Relaxed point defects in Nb2Cu2GeSi (P4mm)

Each is one defect in a periodic cell, named by the atoms that it adds and removes. Nearby atoms may have rearranged, and its site needn't be the most stable one. Unless it was free, the lattice is the bulk crystal's, which may come from another functional.

One Nb vacancy (Cu16Ge8Nb15Si8), relaxed in r2SCAN:
47
Lattice="0 7.1731 -6.6826 7.1731 0 -6.6826 0 -7.1731 -6.6826" pbc="T T T"
Nb 7.152 -0.022 -17.697
Nb 5.38 -1.793 -15.871
Nb 5.39 1.793 -15.865
Ge 7.172 -3.585 -15.02
Ge 3.588 -0.001 -15.02
Cu 5.364 -3.593 -13.385
Cu 3.58 -1.81 -13.385
Cu 5.396 0.007 -13.385
Cu 5.396 3.58 -13.385
Cu 1.793 0.013 -13.348
Cu 3.574 1.793 -13.348
Cu 7.16 1.793 -13.347
Si 5.39 -5.38 -11.789
Si 1.793 -1.783 -11.789
Si 5.38 -1.793 -11.831
Si 5.37 1.793 -11.789
Si 5.38 5.38 -11.831
Si 1.793 1.793 -11.668
Nb 3.584 -3.589 -11.017
Nb 7.152 -3.565 -11.015
Nb 3.608 -0.022 -11.015
Nb 3.608 3.608 -11.015
Nb 1.793 -5.38 -9.202
Nb 1.793 -1.784 -9.183
Nb 5.38 -1.793 -9.188
Nb 5.37 1.793 -9.183
Nb 1.793 5.37 -9.183
Ge 0.079 0.079 -8.396
Ge 3.507 0.079 -8.396
Ge 0.079 3.507 -8.396
Ge 3.507 3.507 -8.396
Ge 3.588 -3.585 -8.338
Ge 7.172 -0.001 -8.338
Cu 0.013 -5.38 -6.666
Cu 1.793 -3.599 -6.666
Cu 0.007 -1.777 -6.702
Cu 3.58 -1.777 -6.702
Cu 1.793 -0.013 -6.664
Cu 5.364 0.007 -6.702
Cu 3.599 1.793 -6.664
Cu 1.793 3.599 -6.664
Cu 0.007 5.364 -6.702
Si 1.793 -1.803 -5.106
Si 1.793 1.793 -5.127
Nb 0.002 0.002 -4.334
Nb 3.584 0.002 -4.334
Nb 0.002 3.584 -4.334

One Cu vacancy (Cu15Ge8Nb16Si8), relaxed in r2SCAN:
47
Lattice="0 7.1731 -6.6826 7.1731 0 -6.6826 0 -7.1731 -6.6826" pbc="T T T"
Nb 7.168 0 -17.675
Nb 5.36 -1.781 -15.868
Nb 5.36 1.781 -15.868
Ge 7.169 -3.58 -15.022
Ge 3.496 0 -14.963
Ge 7.165 0 -15.015
Ge 7.169 3.58 -15.022
Cu 5.38 -3.587 -13.351
Cu 3.573 -1.779 -13.353
Cu 5.358 0 -13.358
Cu 3.573 1.779 -13.353
Cu 5.38 3.587 -13.351
Si 5.377 -5.378 -11.793
Si 5.383 -1.795 -11.793
Si 1.793 -1.71 -11.839
Si 1.793 1.71 -11.839
Si 5.383 1.795 -11.793
Si 5.377 5.378 -11.793
Nb 3.579 -3.571 -11.001
Nb 3.591 0 -10.992
Nb 7.169 0 -10.989
Nb 3.579 3.571 -11.001
Nb 1.793 -5.367 -9.197
Nb 1.793 -1.794 -9.192
Nb 5.399 -1.781 -9.185
Nb 1.793 1.794 -9.192
Nb 5.399 1.781 -9.185
Nb 1.793 5.367 -9.197
Ge 3.591 -3.58 -8.339
Ge 3.594 0 -8.332
Ge 3.591 3.58 -8.339
Cu 0.014 -5.394 -6.67
Cu 1.793 -3.613 -6.666
Cu 0 -1.794 -6.668
Cu 3.587 -1.794 -6.668
Cu 1.793 0 -6.669
Cu 5.401 0 -6.676
Cu 0 1.794 -6.668
Cu 3.587 1.794 -6.668
Cu 1.793 3.613 -6.666
Cu 0.014 5.394 -6.67
Si 1.793 -1.802 -5.117
Si 1.793 1.802 -5.117
Nb 0.008 -3.603 -4.318
Nb 3.59 0 -4.307
Nb 0.008 3.603 -4.318
Ge 0.091 0 -1.597

One Ge vacancy (Cu16Ge7Nb16Si8), relaxed in r2SCAN:
47
Lattice="0 7.1731 -6.6826 7.1731 0 -6.6826 0 -7.1731 -6.6826" pbc="T T T"
Nb 5.403 -1.77 -15.873
Nb 5.403 1.77 -15.873
Ge 3.632 0 -15.018
Cu 5.383 -3.584 -13.351
Cu 3.589 -1.79 -13.351
Cu 1.801 0 -13.357
Cu 5.442 0 -13.405
Cu 3.589 1.79 -13.351
Cu 5.383 3.584 -13.351
Si 5.385 -5.385 -11.79
Si 1.788 -1.788 -11.79
Si 5.388 -1.785 -11.808
Si 1.788 1.788 -11.79
Si 5.388 1.785 -11.808
Si 5.385 5.385 -11.79
Nb 3.587 -3.587 -11
Nb 3.584 0 -10.987
Nb 3.587 3.587 -11
Nb 0 0 -10.881
Nb 1.788 -5.385 -9.18
Nb 1.77 -1.77 -9.19
Nb 5.385 -1.788 -9.18
Nb 1.77 1.77 -9.19
Nb 5.385 1.788 -9.18
Nb 1.788 5.385 -9.18
Ge 3.587 -3.587 -8.357
Ge 3.587 3.587 -8.357
Ge 0 -3.541 -8.335
Ge 3.541 0 -8.335
Ge 0 3.541 -8.335
Cu 0 -5.372 -6.674
Cu 1.79 -3.584 -6.669
Cu 3.584 -1.79 -6.669
Cu 0 -1.731 -6.723
Cu 1.731 0 -6.723
Cu 5.372 0 -6.674
Cu 0 1.731 -6.723
Cu 3.584 1.79 -6.669
Cu 1.79 3.584 -6.669
Cu 0 5.372 -6.674
Si 1.785 -1.785 -5.125
Si 1.785 1.785 -5.125
Nb 0 -3.589 -4.305
Nb 0 0 -4.341
Nb 3.589 0 -4.305
Nb 0 3.589 -4.305
Ge 0 0 -1.661

One Si vacancy (Cu16Ge8Nb16Si7), relaxed in r2SCAN:
47
Lattice="0 7.1731 -6.6826 7.1731 0 -6.6826 0 -7.1731 -6.6826" pbc="T T T"
Nb 7.169 -0.004 -17.673
Nb 5.38 -1.793 -15.863
Nb 5.384 1.793 -15.886
Ge 3.579 0.007 -15.008
Cu 5.384 -3.588 -13.353
Cu 3.586 -1.789 -13.353
Cu 5.376 0.001 -13.353
Cu 5.376 3.586 -13.353
Cu 1.793 0.063 -13.302
Cu 3.523 1.793 -13.302
Cu 7.16 1.793 -13.342
Si 5.426 -5.38 -11.793
Si 5.38 -1.793 -11.769
Si 1.793 -1.747 -11.793
Si 5.333 1.793 -11.793
Si 5.38 5.38 -11.769
Nb 3.58 -3.593 -11.005
Nb 7.169 -3.583 -10.991
Nb 3.59 -0.004 -10.991
Nb 3.59 3.59 -10.991
Nb 1.793 1.793 -9.284
Nb 1.793 -5.38 -9.166
Nb 1.793 -1.789 -9.203
Nb 5.38 -1.793 -9.181
Nb 5.376 1.793 -9.203
Nb 1.793 5.376 -9.203
Ge 0.007 -3.594 -8.325
Ge 3.579 -3.594 -8.325
Ge 0.008 0.008 -8.336
Ge 3.578 0.008 -8.336
Ge 0.008 3.578 -8.336
Ge 3.578 3.578 -8.336
Cu 0.001 -1.797 -6.67
Cu 3.586 -1.797 -6.67
Cu 1.793 -0.013 -6.659
Cu 5.384 0.001 -6.67
Cu 3.6 1.793 -6.659
Cu 1.793 3.6 -6.659
Cu 0.001 5.384 -6.67
Cu 0.063 -5.38 -6.619
Cu 1.793 -3.65 -6.619
Si 1.793 -1.84 -5.111
Si 1.793 1.793 -5.104
Nb 0.007 0.007 -4.322
Nb 3.58 0.007 -4.322
Nb 0.007 3.58 -4.322
Ge 0.007 0.007 -1.643
